Relaxed structures: amorphous Si70B30 at 2.232 g/cm³

A learned potential made each cell by melting and quenching, and DFT then relaxed it at 0 K.

A cell of the glass, at a fixed density (30 B and 70 Si atoms), relaxed in r2SCAN+rVV10:
100
Lattice="11.9439 0 0 0 11.9439 0 0 0 11.9439" pbc="T T T"
Si 2.321 6.16 0.118
Si 8.361 11.562 0.137
Si 2.897 9.842 0.186
Si 3.208 0.271 0.449
Si 9.858 1.627 0.552
Si 1.874 3.771 0.553
Si 6.394 3.156 0.657
Si 6.34 0.768 0.769
Si 9.27 7.588 0.782
Si 7.435 9.316 0.771
Si 9.832 5.24 0.9
Si 1.344 7.066 2.117
Si 0.039 10.24 2.102
Si 11.072 8.071 2.186
Si 2.24 9.254 2.397
Si 10.144 2.116 2.85
Si 10.888 4.411 2.899
Si 6.291 3.147 2.995
Si 2.674 3.671 2.969
Si 6.94 8.588 2.986
Si 6.147 0.737 3.273
Si 11.113 0.058 3.588
Si 1.065 5.255 3.671
Si 4.757 4.703 3.757
Si 8.334 3.165 4.091
Si 5.818 6.838 4.207
Si 10.246 7.545 4.282
Si 3.3 9.76 4.416
Si 2.739 1.731 4.635
Si 8.537 9.123 4.612
Si 4.359 11.855 4.591
Si 9.443 5.238 4.705
Si 0.864 0.41 5.118
B 1.424 6.481 5.22
Si 9.612 11.095 5.187
Si 7.577 0.296 5.257
Si 0.123 7.994 5.681
Si 4.189 7.965 5.652
Si 1.398 10.073 5.741
Si 7.439 6.093 5.872
Si 4.174 4.857 6.031
B 2.887 6.439 6.016
Si 7.633 2.482 6.283
Si 5.704 11.557 6.586
Si 3.331 2.807 6.691
Si 8.119 8.225 6.702
Si 10.077 4.316 6.774
Si 11.895 1.098 7.142
Si 5.436 1.859 7.178
B 4.974 8.507 7.42
Si 10.45 11.175 7.487
Si 5.969 5.205 7.584
B 11.423 7.908 7.595
B 10.889 2.757 7.808
Si 2.241 6.126 7.922
B 6.601 8.63 7.912
B 9.031 3.007 7.979
B 9.637 8.19 8.036
Si 10.378 6.221 8.08
Si 1.723 9.974 8.109
B 5.616 10.071 8.07
B 5.698 7.108 8.198
B 9.911 1.478 8.355
B 8.214 1.538 8.531
B 10.897 9.363 8.474
Si 2.204 3.847 8.556
B 0.486 6.792 8.623
B 9.108 0.144 8.709
Si 1.398 0.219 8.763
Si 3.779 9.397 8.828
B 0.465 8.593 8.87
Si 6.412 2.088 9.266
B 6.398 4.186 9.333
Si 4.004 6.981 9.299
Si 11.933 3.605 9.372
B 6.813 9.696 9.374
B 8.927 7.421 9.499
Si 8.4 4.243 9.645
B 11.464 5.567 9.665
Si 6.934 7.583 9.715
B 9.7 8.993 9.73
B 5.298 10.35 9.933
Si 8.503 10.641 9.882
Si 3.159 1.055 10.05
B 9.701 5.925 9.967
B 11.382 8.969 10.289
Si 5.307 0.286 10.604
Si 3.204 3.273 10.597
Si 0.524 7.044 10.693
B 10.014 7.66 10.838
B 4.345 9.135 10.845
Si 5.175 4.432 10.946
B 6.132 9.067 10.96
Si 1.01 0.438 11.088
B 5.155 7.598 11.052
B 10.785 6.016 11.252
B 4.268 6.238 11.312
Si 0.005 2.492 11.53
Si 0.496 10.147 11.681
Si 8.579 3.46 11.869

A cell of the glass, at a fixed density (30 B and 70 Si atoms), relaxed in r2SCAN+rVV10:
100
Lattice="11.9439 0 0 0 11.9439 0 0 0 11.9439" pbc="T T T"
B 6.449 2.658 0.244
B 4.596 2.777 0.265
Si 6.916 6.24 0.468
Si 1.235 11.251 0.478
Si 2.61 9.186 0.634
B 10.901 11.482 0.576
B 11.531 6.873 0.929
B 6.63 11.72 0.88
B 10.485 1.287 1.04
Si 7.448 9.846 1.105
B 7.155 1.408 1.336
B 10.469 8.123 1.394
Si 4.594 11.782 1.364
B 1.56 1.256 1.462
B 0.017 2.215 1.453
B 10.955 5.25 1.551
Si 9.802 9.99 1.593
Si 8.769 5.499 1.727
Si 1.423 7.446 1.703
B -0.001 0.464 1.821
Si 3.115 5.74 1.763
Si 5.21 2.583 2.22
B 10.294 6.686 2.175
Si 8.86 1.693 2.332
Si 5.474 6.025 2.289
B 6.059 0.66 2.387
Si 4.047 9.81 2.354
Si 6.056 8.499 2.646
Si 11.875 3.828 2.734
Si 2.793 2.042 2.954
Si 7.989 3.85 3.199
B 5.954 4.195 3.283
Si 2.174 4.272 3.39
B 9.806 10.613 3.562
Si 11.355 0.009 3.683
B 9.324 0.466 3.912
Si 10.679 7.318 3.956
Si 0.975 8.091 4.181
Si 5.976 0.18 4.309
Si 3.88 10.976 4.406
Si 7.023 8.763 4.784
Si 11.288 9.781 4.825
Si 8.108 10.931 4.843
Si 11.042 3.207 4.912
B 5.436 4.027 4.9
Si 2.436 0.8 4.972
B 10.492 1.279 4.968
Si 8.874 3.984 5.334
Si 9.028 7.788 5.5
Si 2.744 5.016 5.617
B 8.978 0.69 5.705
Si 5.6 2.114 5.744
Si 3.297 9.153 5.654
B 4.76 5.143 5.898
Si 0.603 11.478 5.991
Si 1.176 6.737 6.213
Si 5.352 8.583 6.373
Si 7.848 2.184 6.456
Si 9.096 5.846 6.671
B 8.918 11.182 6.847
Si 3.56 1.605 6.92
Si 10.027 9.479 6.872
Si 10.63 0.588 6.968
Si 11.881 3.496 7.152
Si 5.383 6.48 7.287
Si 1.971 9.982 7.355
Si 2.3 3.55 7.493
Si 11.304 5.756 7.465
B 10.704 2.217 8.186
Si 7.522 6.402 8.268
Si 1.778 7.792 8.279
Si 3.249 11.646 8.38
Si 8.726 2.424 8.601
Si 7.717 10.86 8.595
Si 3.838 6.881 9.038
Si 5.229 10.516 9.139
Si 10.466 8.897 9.246
Si 7.408 4.271 9.261
Si 8.113 8.549 9.364
Si 5.306 3.274 9.46
Si 3.345 4.6 9.493
Si 11.786 6.909 9.51
Si 11.61 1.625 9.803
Si 1.577 0.34 9.993
Si 8.437 0.72 10.245
Si 4.569 8.608 10.55
Si 11.459 10.983 10.516
B 5.384 1.881 10.951
Si 5.37 11.776 11.092
B 10.284 0.741 11.244
Si 6.847 8.338 11.349
B 11.218 6.111 11.376
B 6.945 1.064 11.549
Si 7.601 4.208 11.55
B 11.091 2.459 11.737
Si 10.108 4.346 11.745
B 2.323 0.931 11.777
Si 3.112 4.199 11.846
B 3.986 1.14 11.864
Si 1.311 2.651 11.857

A cell of the glass, at a fixed density (30 B and 70 Si atoms), relaxed in r2SCAN+rVV10:
100
Lattice="11.9439 0 0 0 11.9439 0 0 0 11.9439" pbc="T T T"
B 1.532 11.128 0.055
Si 11.573 11.927 0.102
B 4.194 9.791 0.217
B 4.754 0.775 0.429
Si 9.822 10.419 0.419
Si 2.757 0.661 0.541
Si 2.344 4.166 0.528
Si 5.942 2.343 0.69
Si 4.685 4.399 0.732
Si 7.696 5.147 0.742
Si 4.952 7.921 0.658
Si 9.314 3.158 1.011
B 2.715 10.446 1.191
Si 10.42 8.425 1.393
Si 1.227 5.945 1.521
Si 1.532 2.316 1.588
Si 4.719 11.138 1.632
Si 8.039 11.523 1.554
Si 11.209 1.708 1.777
Si 8.67 6.92 1.909
Si 7.716 1.861 2.142
B 6.166 4.647 2.053
Si 3.142 7.228 2.052
Si 6.614 8.059 2.395
Si 2.546 9.334 2.941
Si 6.548 10.4 2.997
Si 2.543 2.329 3.641
B 5.984 4.474 3.745
Si 0.251 5.397 3.665
Si 10.005 6.286 3.813
Si 10.497 8.583 3.831
Si 3.548 6.298 4.136
Si 11.125 1.263 4.212
Si 4.04 4.015 4.294
Si 5.864 6.783 4.253
Si 7.297 2.517 4.44
Si 0.744 9.137 4.478
Si 0.585 3.145 4.624
Si 3.876 10.38 4.722
B 5.877 11.087 4.78
Si 2.673 0.394 5.011
Si 1.509 6.852 5.19
Si 5.622 1.064 5.308
Si 0.527 11.395 5.398
Si 9.235 1.708 5.642
Si 6.972 4.772 5.603
Si 8.939 9.281 5.641
Si 9.156 5.593 5.891
Si 6.679 8.306 5.956
B 5.518 9.976 6.089
B 3.89 1.258 6.338
Si 3.784 3.201 6.457
B 6.46 11.486 6.505
Si 8.524 11.52 6.647
B 3.819 10.046 6.854
Si 0.418 3.467 6.964
Si 10.014 3.658 7.005
Si 1.234 5.64 7.223
Si 9.528 7.587 7.222
B 6.057 4.776 7.397
B 3.57 11.741 7.354
B 5.111 0.682 7.487
B 3.101 8.654 7.608
B 5.214 10.872 7.575
Si 5.956 6.828 7.67
Si 0.222 10.858 7.738
B 4.589 4.109 7.973
Si 11.637 7.078 8.16
B 4.017 7.4 8.296
Si 1.221 8.8 8.331
Si 10.018 11.42 8.583
Si 2.007 0.116 8.67
Si 3.056 5.4 8.731
Si 0.941 2.186 8.937
Si 4.895 9.685 9.05
Si 7.177 4.934 9.061
Si 9.457 4.431 9.247
Si 5.034 1.74 9.29
B 5.294 7.765 9.394
Si 8.645 7.868 9.506
B 4.248 3.875 9.634
B 6.827 7.009 9.787
Si 10.957 1.161 9.997
B 3.754 6.921 10.005
Si 10.502 6.456 10.104
Si 2.287 3.688 10.191
Si 8.886 10.128 10.207
Si 7.042 1.812 10.596
Si 1.962 8.127 10.574
B 3.973 10.562 10.554
B 2.493 11.5 10.553
Si 9.25 2.601 10.664
B 4.125 0.429 10.769
B 5.013 4.973 10.765
B 6.638 5.648 10.869
B 5.33 6.834 10.91
Si 7.178 11.466 11.236
B 2.593 9.857 11.399
B 5.22 11.19 11.552
Si 0.041 7.196 11.88

A cell of the glass, at a fixed density (30 B and 70 Si atoms), relaxed in r2SCAN+rVV10:
100
Lattice="11.9439 0 0 0 11.9439 0 0 0 11.9439" pbc="T T T"
Si 9.53 3.093 0.041
B 8.468 9.36 0.153
Si 0.854 4.879 0.432
B 8.155 1.504 0.458
Si 0.064 8.156 0.582
B 9.963 10.075 0.689
B 8.502 7.593 0.801
Si 11.644 2.997 1.117
Si 7.367 3.291 1.085
Si 3.054 4.501 1.125
B 7.253 10.351 1.071
B 3.509 10.15 1.193
B 6.942 7.006 1.326
Si 3.391 2.242 1.438
B 5.613 7.991 1.417
B 0.045 6.365 1.536
B 4.035 8.502 1.539
B 7.545 8.736 1.718
Si 7.91 0.136 1.821
Si 10.112 6.93 1.827
B 10.727 9.227 1.937
Si 1.403 1.159 1.994
Si 5.473 9.985 1.956
Si 2.168 10.97 2.504
Si 7.093 5.926 3.047
B 7.356 3.694 3.086
Si 2.864 5.3 3.247
Si 9.009 8.582 3.17
Si 0.197 9.88 3.243
Si 3.365 7.576 3.321
Si 11.8 2.252 3.394
B 8.656 4.682 3.358
Si 0.703 6.186 3.447
B 9.042 6.342 3.492
Si 4.512 1.963 3.556
Si 7.654 0.912 3.944
B 6.439 2.556 4.033
Si 5.384 10.134 4.241
Si 3.687 11.746 4.204
Si 10.018 1.032 4.311
B 9.946 5.228 4.252
Si 1.299 8.228 4.425
Si 3.165 3.59 4.787
Si 11.116 11.02 5.001
Si 4.79 8.056 5.097
Si 6.237 6.279 5.157
Si 11.535 5.169 5.325
Si 9.198 9.596 5.278
Si 7.228 10.983 5.309
Si 0.865 3.196 5.399
Si 6.208 2.899 6.045
Si 4.776 4.698 6.071
Si 3.107 11.752 6.449
Si 9.672 1.722 6.513
Si 7.906 6.028 6.822
Si 0.756 11.681 6.77
Si 1.303 8.097 6.859
Si 9.335 7.984 6.973
Si 8.264 3.554 7.057
Si 3.666 7.861 7.144
Si 4.738 1.361 7.227
Si 11.328 6.652 7.197
Si 11.922 1.873 7.271
Si 6.232 11.504 7.413
Si 4.287 10.063 7.783
Si 8.484 0.085 7.971
Si 4.496 5.846 8.065
Si 0.9 9.964 8.345
Si 8.888 9.734 8.63
Si 6.737 6.032 8.869
B 8.308 3.139 9.038
Si 4.252 2.288 9.353
Si 10.849 5.718 9.399
B 8.418 1.395 9.501
Si 11.798 2.478 9.607
Si 3.311 4.509 9.559
Si 10.953 9.88 9.64
Si 2.894 9.878 9.715
B 7.394 4.376 9.931
B 9.758 2.537 9.972
Si 0.889 4.554 10.047
B 9.196 4.281 10.105
Si 6.514 2.383 10.171
B 7.085 7.503 10.237
B 7.681 9.188 10.222
Si 10.64 7.768 10.585
B 7.52 0.765 10.923
B 9.246 1.087 11.028
B 8.622 7.92 11.047
Si 6.735 10.795 11.059
Si 3.177 1.167 11.239
B 6.448 4.02 11.409
Si 4.2 11.005 11.385
Si 10.65 11.52 11.368
Si 0.651 1.06 11.468
B 8.057 4.843 11.486
Si 4.649 4.989 11.474
Si 5.619 7.081 11.564
B 7.735 6.507 11.692
Si 2.422 8.921 11.871

A cell of the glass, at a fixed density (30 B and 70 Si atoms), relaxed in r2SCAN+rVV10:
100
Lattice="11.9439 0 0 0 11.9439 0 0 0 11.9439" pbc="T T T"
B 10.532 10.463 0.148
Si 2.128 3.302 0.359
Si 7.961 2.842 0.507
Si 11.059 8.443 0.474
B 5.964 0.145 0.658
B 0.945 1.623 0.655
Si 2.374 6.769 0.735
B 11.795 11.199 0.814
Si 8.707 10.219 1.051
B 1.272 11.902 1.067
Si 2.391 10.24 1.248
Si 4.555 1.576 1.384
B 7.558 0.009 1.504
Si 8.095 6.244 1.615
Si 5.797 6.597 1.67
Si 9.857 1.932 1.858
Si 1.081 8.391 1.857
Si 6.2 3.107 2.031
B 1.814 1.251 2.077
Si 2.243 4.876 2.103
Si 9.331 8.178 2.058
Si 6.031 10.635 2.055
Si 11.863 4.961 2.239
Si 11.847 0.535 2.513
B 8.763 0.389 2.565
Si 5.491 8.49 2.914
B 3.141 1.371 3.114
Si 7.037 1.381 3.32
Si 5.595 4.974 3.298
Si 3.404 9.591 3.342
Si 10.875 3.154 3.563
Si 7.81 5.492 3.946
Si 3.421 4.842 4.108
Si 5.822 11.55 4.192
Si 1.609 8.359 4.267
Si 3.528 11.702 4.332
Si 11.071 5.693 4.441
Si 9.467 7.542 4.396
Si 9.11 11.712 4.447
Si 11.438 11.56 4.659
Si 3.105 2.681 4.814
Si 6.974 7.872 4.81
Si 8.133 1.884 5.293
Si 9.238 4.068 5.255
Si 7.464 10.225 5.295
Si 11.383 1.78 5.547
Si 2.491 6.49 5.504
Si 0.236 9.634 5.86
Si 1.229 3.042 6.249
Si 0.619 5.389 6.444
Si 10.327 8.179 6.55
Si 6.418 6.409 6.688
Si 3.237 11.743 6.691
Si 4.13 2.034 6.902
Si 6.527 2.111 7.058
Si 4.133 6.566 7.26
Si 10.047 1.601 7.536
Si 7.202 10.534 7.586
Si 9.553 3.93 7.732
Si 7.217 4.272 7.755
Si 1.235 10.7 7.767
Si 4.836 10.597 7.943
Si 7.954 0.696 8.344
B 9.653 7.525 8.389
B 0.218 5.68 8.535
Si 1.354 2.489 8.569
Si 7.64 6.985 8.557
Si 4.038 8.491 8.594
B 3.48 2.872 8.679
Si 11.81 0.532 8.796
Si 3.418 5.016 8.963
Si 8.394 9.131 9.053
B 10.767 4.768 9.172
B 0.471 4.094 9.422
B 10.795 6.603 9.381
Si 1.807 8.92 9.351
B 1.574 5.473 9.694
B 0.641 7.049 9.737
Si 6.74 5.202 9.896
B 3.816 1.832 10.002
Si 4.505 11.837 9.995
B 4.161 3.452 10.227
B 8.015 0.306 10.369
B 4.811 5.008 10.508
Si 10.214 0.035 10.71
Si 5.11 8.598 10.722
B 11.274 3.952 10.773
B 10.264 5.44 10.768
B 6.359 11.818 10.913
Si 7.216 9.871 11.011
Si 3.244 10.05 11.016
B 1.007 4.456 11.068
B 11.358 6.881 11.104
B 1.079 6.214 11.254
Si 8.448 4.988 11.544
B 3.83 2.45 11.627
Si 11.112 2.069 11.663
Si 4.516 6.572 11.729
B 7.405 0.878 11.923
B 11.624 5.282 11.927

A cell of the glass, at a fixed density (30 B and 70 Si atoms), relaxed in r2SCAN+rVV10:
100
Lattice="11.9439 0 0 0 11.9439 0 0 0 11.9439" pbc="T T T"
Si 4.392 7.506 0.082
Si 1.279 4.223 0.25
Si 8.181 2.238 0.253
Si 1.165 9.624 0.453
B 10.421 10.965 0.743
Si 6.229 11.079 0.718
B 2.902 0.015 0.801
B 3.345 9.191 0.787
B 0.731 6.073 0.867
B 4.169 10.806 0.868
B 9.995 2.569 1.031
Si 4.535 3.833 0.964
Si 7.109 9.06 1.475
Si 10.799 5.968 1.691
B 11.859 11.019 1.657
Si 10.294 0.783 1.778
Si 4.387 5.982 1.837
B 2.246 1.053 1.884
Si 6.479 2.734 1.85
Si 9.261 9.716 1.938
Si 2.521 3.1 2.056
B 2.175 8.743 2.119
Si 2.141 6.721 2.179
B 3.883 11.912 2.311
B 0.579 0.503 2.527
B 0.493 9.321 2.482
Si 5.913 0.548 2.554
Si 10.223 3.821 2.629
Si 10.735 8.079 2.807
Si 3.838 9.843 2.799
B 0.313 10.808 3.383
B 9.203 0.434 3.481
Si 8.006 3.48 3.548
Si 5.932 8.847 3.574
Si 2.228 11.799 3.649
Si 11.674 2.129 3.75
B 1.791 9.633 3.652
B 8.648 10.723 3.697
B 2.37 3.927 3.93
B 7.31 0.074 4.031
Si 5.184 6.532 4.025
B 8.448 1.694 4.471
Si 10.532 11.086 4.546
Si 2.803 5.999 4.563
B 7.2 10.178 4.639
B 10.176 1.221 4.742
B 1.041 3.286 4.691
Si 6.88 5.061 5.05
Si 9.99 8.084 5.135
Si 1.983 8.337 5.245
B 8.855 9.76 5.229
Si 3.417 2.842 5.315
B 7.121 1.132 5.511
Si 5.825 2.67 5.628
B 6.429 11.44 5.708
Si 2.658 0.572 5.754
Si 8.76 6.193 6.129
B 10.748 0.293 6.18
B 7.573 10.191 6.382
Si 9.202 1.643 6.468
Si 11.94 8.499 6.534
Si 4.495 11.239 6.546
Si 0.485 3.785 6.578
Si 0.652 0.039 7.038
Si 1.984 5.606 6.992
Si 3.515 8.998 7.005
Si 9.496 10.844 7.099
Si 10.428 4.873 7.238
Si 5.987 4.304 7.299
Si 7.495 0.167 7.351
Si 3.659 4.016 7.379
B 0.649 10.101 7.897
Si 7.155 9.123 8.022
Si 11.695 6.725 8.084
Si 7.481 6.837 8.075
Si 0.788 2.044 8.303
Si 5.055 7.473 8.265
Si 9.372 3.075 8.371
B 2.135 9.346 8.508
Si 4.252 0.399 8.722
Si 3.036 2.467 9.034
Si 10.805 10.092 8.98
Si 7.144 3.296 9.146
Si 6.474 0.998 9.257
Si 1.846 7.521 9.39
Si 5.592 9.349 9.723
Si 10.861 1.862 9.776
Si 3.355 10.414 9.787
Si 10.578 7.905 9.881
Si 3.756 6.34 10.034
Si 8.439 6.901 10.273
Si 3.308 4.073 10.835
Si 10.031 11.601 10.752
Si 7.702 0.199 11.081
Si 7.234 4.246 11.372
Si 0.487 7.568 11.383
Si 6.63 8.029 11.403
Si 11.068 3.413 11.509
Si 9.447 5.247 11.692
B 2.819 10.615 11.72
